Relaxed structures from a DFT study of PH3 adsorbed on fluorinated bixbyite Y2O3(111), with 3.1 bridging F per nm²

They can include metastable forms and reference structures, such as a clean host or a free molecule. Learned potentials proposed many of the starting structures, and made any amorphous part.

A slab (F12H3O66PY48), relaxed in r2SCAN+rVV10 with the first 43 atoms held:
130
Lattice="14.9658 0 0 -7.4829 12.9608 0 0 0 26" pbc="T T F"
F 4.047 0.017 5.001
F 12.923 3.493 5
F 5.474 9.456 5.006
F 0.049 6.609 5.212
F -1.782 9.61 5.212
F 1.732 9.696 5.212
O 3.622 6.319 5.573
O -3.82 6.661 5.574
O 0.197 12.935 5.573
O 10.936 0.109 5.799
O 9.258 3.16 5.781
O 2.113 3.43 5.799
O 5.593 3.358 5.781
O 7.597 6.435 5.781
O 9.4 9.412 5.8
Y -1.974 5.538 6.064
Y 3.67 8.479 6.064
Y -1.698 11.896 6.064
Y 3.773 2.04 6.223
Y 7.346 2.067 6.154
Y 11.31 2.242 6.223
Y 9.499 5.325 6.154
Y 5.602 5.561 6.154
Y 7.366 8.671 6.223
Y 0 8.637 6.348
Y 1.764 5.469 6.401
Y -3.626 8.694 6.401
Y 1.86 11.75 6.401
Y 0.272 2.369 6.498
Y -5.563 11.536 6.499
Y 5.291 12.004 6.497
O 1.866 0.789 6.745
O 13.347 1.215 6.743
O 7.237 10.947 6.746
O 5.519 0.789 7.097
O 11.52 4.381 7.097
O -0.263 4.499 7.071
O 5.409 7.783 7.095
O 3.713 10.479 7.072
O -3.451 10.934 7.072
O -1.658 7.551 7.281
O 1.77 7.746 7.28
O -0.112 10.617 7.281
O 7.58 2.323 8.296
O 5.702 5.234 8.297
O 9.168 5.409 8.298
O 11.043 1.952 8.458
O 3.651 2.419 8.459
O 7.754 8.587 8.461
O 2.037 5.143 8.612
O -4.038 8.622 8.618
O 2.007 12.15 8.616
O 0.25 2.14 8.719
O -5.748 11.667 8.722
O 5.494 12.101 8.722
Y 2.118 0.93 9.099
Y 13.097 1.363 9.097
Y 7.23 10.659 9.099
Y 5.638 1.333 9.187
Y 10.994 4.215 9.188
Y 5.819 7.412 9.187
Y 0.005 4.317 9.299
Y 7.484 4.321 9.345
Y -3.738 10.794 9.303
Y 3.728 10.8 9.31
Y 9.149 1.232 9.444
Y 3.976 4.417 9.448
Y 1.875 7.265 9.499
Y 9.327 7.309 9.453
Y -2.117 7.703 9.508
Y 0.255 10.948 9.509
O -0.25 6.487 9.877
O 1.976 9.488 9.86
O -1.73 9.93 9.883
O 4.031 0.009 9.998
O 12.943 3.482 9.994
O 5.472 9.467 9.999
O 7.216 0.066 10.166
O 11.31 6.22 10.172
O 3.931 6.673 10.164
O 5.793 3.222 10.369
O 9.28 3.409 10.37
O 7.378 6.334 10.373
O 13.194 0.88 11.33
O 1.651 1.089 11.332
O 7.604 10.982 11.331
O 9.572 0.863 11.523
O 0.278 4.145 11.528
O 3.448 4.236 11.534
O 9.439 7.853 11.539
O -4.017 10.643 11.534
O 3.724 11.114 11.559
O 1.635 7.393 11.828
O -1.854 7.845 11.849
O 0.26 10.675 11.843
Y -0.26 6.261 12.1
Y 2.176 9.548 12.112
Y -1.905 10.06 12.103
Y -1.753 3.164 12.2
Y 5.616 9.856 12.204
Y -3.86 12.894 12.205
Y 7.482 12.958 12.259
Y 3.658 6.37 12.397
Y -3.771 6.607 12.406
Y 0.129 12.944 12.405
Y 9.37 3.078 12.52
Y 5.461 3.308 12.519
Y 7.623 6.577 12.522
Y 11.301 0.17 12.555
Y 1.968 3.082 12.552
Y 9.178 9.711 12.554
O -2.1 5.209 12.806
O 4.042 8.507 12.803
O -1.914 12.18 12.812
O 7.37 2.206 12.879
O 9.383 5.286 12.886
O 5.707 5.472 12.886
O 3.81 1.958 13.063
O 11.363 2.327 13.054
O 7.28 8.682 13.064
F -0.052 2.03 13.403
F 5.744 11.897 13.407
F -5.694 11.986 13.402
F 2.024 5.145 13.619
F -4.032 8.628 13.621
F 1.989 12.335 13.726
P 1.856 9.725 15.168
H 3.008 10.383 15.645
H 0.923 10.488 15.905
H 1.919 8.636 16.07

A slab (F12H3O66PY48), relaxed in r2SCAN+rVV10 with the first 43 atoms held:
130
Lattice="14.9658 0 0 -7.4829 12.9608 0 0 0 26" pbc="T T F"
F 4.047 0.017 5.001
F 12.923 3.493 5
F 5.474 9.456 5.006
F 0.049 6.609 5.212
F -1.782 9.61 5.212
F 1.732 9.696 5.212
O 3.622 6.319 5.573
O -3.82 6.661 5.574
O 0.197 12.935 5.573
O 10.936 0.109 5.799
O 9.258 3.16 5.781
O 2.113 3.43 5.799
O 5.593 3.358 5.781
O 7.597 6.435 5.781
O 9.4 9.412 5.8
Y -1.974 5.538 6.064
Y 3.67 8.479 6.064
Y -1.698 11.896 6.064
Y 3.773 2.04 6.223
Y 7.346 2.067 6.154
Y 11.31 2.242 6.223
Y 9.499 5.325 6.154
Y 5.602 5.561 6.154
Y 7.366 8.671 6.223
Y 0 8.637 6.348
Y 1.764 5.469 6.401
Y -3.626 8.694 6.401
Y 1.86 11.75 6.401
Y 0.272 2.369 6.498
Y -5.563 11.536 6.499
Y 5.291 12.004 6.497
O 1.866 0.789 6.745
O 13.347 1.215 6.743
O 7.237 10.947 6.746
O 5.519 0.789 7.097
O 11.52 4.381 7.097
O -0.263 4.499 7.071
O 5.409 7.783 7.095
O 3.713 10.479 7.072
O -3.451 10.934 7.072
O -1.658 7.551 7.281
O 1.77 7.746 7.28
O -0.112 10.617 7.281
O 7.58 2.323 8.296
O 5.702 5.234 8.297
O 9.168 5.409 8.298
O 11.043 1.952 8.458
O 3.651 2.419 8.459
O 7.754 8.587 8.461
O 2.036 5.143 8.613
O -4.038 8.622 8.618
O 2.007 12.15 8.616
O 0.25 2.14 8.719
O -5.749 11.667 8.721
O 5.494 12.101 8.722
Y 2.118 0.93 9.099
Y 13.097 1.363 9.097
Y 7.23 10.659 9.099
Y 5.638 1.333 9.187
Y 10.994 4.215 9.188
Y 5.819 7.412 9.187
Y 0.005 4.317 9.299
Y 7.484 4.321 9.345
Y -3.738 10.794 9.303
Y 3.728 10.8 9.31
Y 9.149 1.233 9.444
Y 3.976 4.417 9.448
Y 1.875 7.266 9.499
Y 9.327 7.309 9.453
Y -2.117 7.703 9.508
Y 0.255 10.948 9.509
O -0.25 6.487 9.877
O 1.976 9.488 9.86
O -1.73 9.93 9.883
O 4.031 0.009 9.998
O 12.943 3.482 9.994
O 5.472 9.467 10
O 7.216 0.066 10.165
O 11.31 6.22 10.172
O 3.931 6.673 10.164
O 5.793 3.222 10.369
O 9.279 3.409 10.37
O 7.378 6.334 10.373
O 13.194 0.88 11.33
O 1.651 1.089 11.332
O 7.604 10.982 11.331
O 9.571 0.863 11.523
O 0.278 4.145 11.528
O 3.447 4.236 11.535
O 9.439 7.853 11.539
O -4.017 10.643 11.534
O 3.725 11.114 11.559
O 1.635 7.393 11.828
O -1.854 7.845 11.849
O 0.259 10.676 11.842
Y -0.26 6.261 12.1
Y 2.175 9.548 12.114
Y -1.905 10.06 12.102
Y -1.753 3.164 12.2
Y 5.615 9.856 12.205
Y -3.86 12.894 12.205
Y 7.482 12.958 12.259
Y 3.657 6.371 12.397
Y -3.772 6.607 12.406
Y 0.128 12.944 12.404
Y 9.37 3.078 12.52
Y 5.461 3.308 12.519
Y 7.623 6.577 12.522
Y 11.301 0.17 12.555
Y 1.968 3.082 12.552
Y 9.178 9.711 12.554
O -2.1 5.209 12.806
O 4.041 8.508 12.803
O -1.914 12.18 12.813
O 7.37 2.206 12.879
O 9.383 5.286 12.886
O 5.707 5.473 12.886
O 3.81 1.958 13.063
O 11.363 2.327 13.055
O 7.28 8.682 13.063
F -0.052 2.03 13.402
F 5.744 11.898 13.407
F -5.694 11.986 13.402
F 2.023 5.146 13.618
F -4.034 8.628 13.622
F 1.988 12.33 13.724
P 1.764 9.729 15.163
H 2.894 10.38 15.699
H 0.799 10.509 15.837
H 1.763 8.65 16.078

A slab (F12H3O66PY48), relaxed in r2SCAN+rVV10 with the first 43 atoms held:
130
Lattice="14.9658 0 0 -7.4829 12.9608 0 0 0 26" pbc="T T F"
F 4.047 0.017 5.001
F 12.923 3.493 5
F 5.474 9.456 5.006
F 0.049 6.609 5.212
F -1.782 9.61 5.212
F 1.732 9.696 5.212
O 3.622 6.319 5.573
O -3.82 6.661 5.574
O 0.197 12.935 5.573
O 10.936 0.109 5.799
O 9.258 3.16 5.781
O 2.113 3.43 5.799
O 5.593 3.358 5.781
O 7.597 6.435 5.781
O 9.4 9.412 5.8
Y -1.974 5.538 6.064
Y 3.67 8.479 6.064
Y -1.698 11.896 6.064
Y 3.773 2.04 6.223
Y 7.346 2.067 6.154
Y 11.31 2.242 6.223
Y 9.499 5.325 6.154
Y 5.602 5.561 6.154
Y 7.366 8.671 6.223
Y 0 8.637 6.348
Y 1.764 5.469 6.401
Y -3.626 8.694 6.401
Y 1.86 11.75 6.401
Y 0.272 2.369 6.498
Y -5.563 11.536 6.499
Y 5.291 12.004 6.497
O 1.866 0.789 6.745
O 13.347 1.215 6.743
O 7.237 10.947 6.746
O 5.519 0.789 7.097
O 11.52 4.381 7.097
O -0.263 4.499 7.071
O 5.409 7.783 7.095
O 3.713 10.479 7.072
O -3.451 10.934 7.072
O -1.658 7.551 7.281
O 1.77 7.746 7.28
O -0.112 10.617 7.281
O 7.579 2.318 8.298
O 5.695 5.232 8.298
O 9.161 5.399 8.295
O 11.043 1.948 8.458
O 3.65 2.418 8.462
O 7.751 8.584 8.458
O 2.032 5.149 8.617
O -4.045 8.621 8.615
O 2.008 12.149 8.613
O 0.251 2.144 8.72
O -5.747 11.665 8.723
O 5.5 12.102 8.719
Y 2.117 0.928 9.099
Y 13.098 1.364 9.098
Y 7.234 10.657 9.098
Y 5.635 1.33 9.188
Y 10.99 4.212 9.187
Y 5.815 7.41 9.187
Y 0.001 4.322 9.302
Y 7.479 4.317 9.345
Y -3.736 10.785 9.31
Y 3.738 10.803 9.299
Y 9.15 1.231 9.448
Y 9.321 7.303 9.444
Y 3.97 4.419 9.453
Y 1.868 7.272 9.508
Y -2.128 7.703 9.509
Y 0.25 10.948 9.5
O -0.254 6.493 9.882
O 1.987 9.497 9.877
O -1.724 9.924 9.86
O 4.029 0.002 10
O 12.94 3.482 9.997
O 5.476 9.463 9.995
O 7.218 0.064 10.165
O 11.298 6.212 10.165
O 3.921 6.681 10.172
O 5.788 3.219 10.373
O 9.276 3.403 10.369
O 7.371 6.329 10.37
O 13.194 0.881 11.331
O 1.65 1.09 11.331
O 7.603 10.982 11.331
O 9.571 0.864 11.535
O 0.271 4.156 11.533
O 3.443 4.244 11.539
O 9.43 7.854 11.523
O 3.751 11.125 11.528
O -4.007 10.626 11.559
O 1.613 7.429 11.848
O -1.894 7.843 11.842
O 0.26 10.676 11.829
Y -0.279 6.276 12.102
Y 2.187 9.601 12.1
Y -1.877 10.066 12.113
Y -1.757 3.166 12.204
Y 5.616 9.856 12.201
Y -3.863 12.892 12.205
Y 7.483 12.958 12.259
Y 3.644 6.387 12.406
Y -3.794 6.596 12.404
Y 0.134 12.939 12.397
Y 9.368 3.072 12.519
Y 5.456 3.309 12.523
Y 7.613 6.572 12.519
Y 11.309 0.159 12.552
Y 1.964 3.089 12.553
Y 9.166 9.698 12.556
O -2.111 5.209 12.812
O 4.019 8.533 12.806
O -1.909 12.203 12.805
O 7.37 2.202 12.886
O 9.367 5.276 12.879
O 5.694 5.479 12.886
O 3.804 1.96 13.064
O 11.362 2.317 13.062
O 7.266 8.674 13.055
F -0.053 2.032 13.402
F 5.747 11.897 13.403
F -5.695 11.983 13.407
F 2.022 5.151 13.621
F 2.012 12.138 13.62
F -4.193 8.515 13.724
P -1.859 9.7 15.168
H -3.004 10.368 15.649
H -2.049 8.51 15.905
H -0.944 10.3 16.066

A slab (F12H3O66PY48), relaxed in r2SCAN+rVV10 with the first 43 atoms held:
130
Lattice="14.9658 0 0 -7.4829 12.9608 0 0 0 26" pbc="T T F"
F 4.047 0.017 5.001
F 12.923 3.493 5
F 5.474 9.456 5.006
F 0.049 6.609 5.212
F -1.782 9.61 5.212
F 1.732 9.696 5.212
O 3.622 6.319 5.573
O -3.82 6.661 5.574
O 0.197 12.935 5.573
O 10.936 0.109 5.799
O 9.258 3.16 5.781
O 2.113 3.43 5.799
O 5.593 3.358 5.781
O 7.597 6.435 5.781
O 9.4 9.412 5.8
Y -1.974 5.538 6.064
Y 3.67 8.479 6.064
Y -1.698 11.896 6.064
Y 3.773 2.04 6.223
Y 7.346 2.067 6.154
Y 11.31 2.242 6.223
Y 9.499 5.325 6.154
Y 5.602 5.561 6.154
Y 7.366 8.671 6.223
Y 0 8.637 6.348
Y 1.764 5.469 6.401
Y -3.626 8.694 6.401
Y 1.86 11.75 6.401
Y 0.272 2.369 6.498
Y -5.563 11.536 6.499
Y 5.291 12.004 6.497
O 1.866 0.789 6.745
O 13.347 1.215 6.743
O 7.237 10.947 6.746
O 5.519 0.789 7.097
O 11.52 4.381 7.097
O -0.263 4.499 7.071
O 5.409 7.783 7.095
O 3.713 10.479 7.072
O -3.451 10.934 7.072
O -1.658 7.551 7.281
O 1.77 7.746 7.28
O -0.112 10.617 7.281
O 7.58 2.318 8.299
O 5.696 5.233 8.299
O 9.163 5.402 8.297
O 11.041 1.947 8.46
O 3.65 2.421 8.462
O 7.754 8.583 8.459
O 2.034 5.15 8.617
O -4.043 8.619 8.617
O 2.005 12.149 8.615
O 0.25 2.143 8.72
O -5.747 11.667 8.722
O 5.501 12.102 8.718
Y 2.118 0.93 9.099
Y 13.098 1.363 9.097
Y 7.234 10.657 9.098
Y 5.633 1.335 9.187
Y 10.989 4.209 9.187
Y 5.818 7.41 9.187
Y 0.002 4.322 9.3
Y 7.48 4.318 9.346
Y -3.737 10.788 9.307
Y 3.737 10.801 9.299
Y 9.148 1.229 9.453
Y 3.97 4.423 9.457
Y 1.87 7.278 9.51
Y 9.324 7.304 9.45
Y -2.122 7.697 9.509
Y 0.245 10.946 9.503
O -0.246 6.49 9.884
O 1.985 9.503 9.88
O -1.734 9.92 9.877
O 4.031 0.006 10
O 12.939 3.48 9.996
O 5.479 9.462 9.994
O 7.212 0.065 10.167
O 11.301 6.21 10.167
O 3.924 6.684 10.173
O 5.788 3.223 10.374
O 9.276 3.4 10.372
O 7.375 6.33 10.372
O 13.192 0.877 11.331
O 1.651 1.092 11.331
O 7.608 10.982 11.33
O 9.564 0.856 11.543
O 0.271 4.146 11.526
O 3.442 4.251 11.546
O 9.437 7.849 11.536
O -4.015 10.636 11.541
O 3.758 11.126 11.522
O 1.619 7.441 11.844
O -1.876 7.83 11.834
O 0.239 10.668 11.816
Y -0.258 6.266 12.11
Y 2.182 9.619 12.11
Y -1.903 10.043 12.114
Y -1.758 3.163 12.203
Y 5.619 9.855 12.201
Y -3.86 12.892 12.206
Y -7.482 12.957 12.258
Y 3.642 6.398 12.405
Y -3.778 6.594 12.399
Y 0.122 12.927 12.392
Y 9.365 3.068 12.523
Y 5.456 3.314 12.524
Y 7.618 6.572 12.522
Y 11.31 0.153 12.55
Y 1.962 3.088 12.551
Y 9.175 9.706 12.553
O -2.1 5.207 12.814
O 4.017 8.542 12.809
O -1.915 12.174 12.82
O 7.365 2.195 12.884
O 9.374 5.276 12.883
O 5.694 5.485 12.887
O 3.807 1.961 13.059
O 11.36 2.312 13.06
O 7.276 8.676 13.057
F -0.054 2.031 13.4
F 5.749 11.895 13.401
F -5.693 11.986 13.4
F 1.975 5.175 13.594
F -4.06 8.599 13.642
F 2.007 12.065 13.588
H 0.045 8.721 14.303
H -0.875 10.538 14.687
H -1.957 8.773 14.807
P -0.744 9.283 15.352
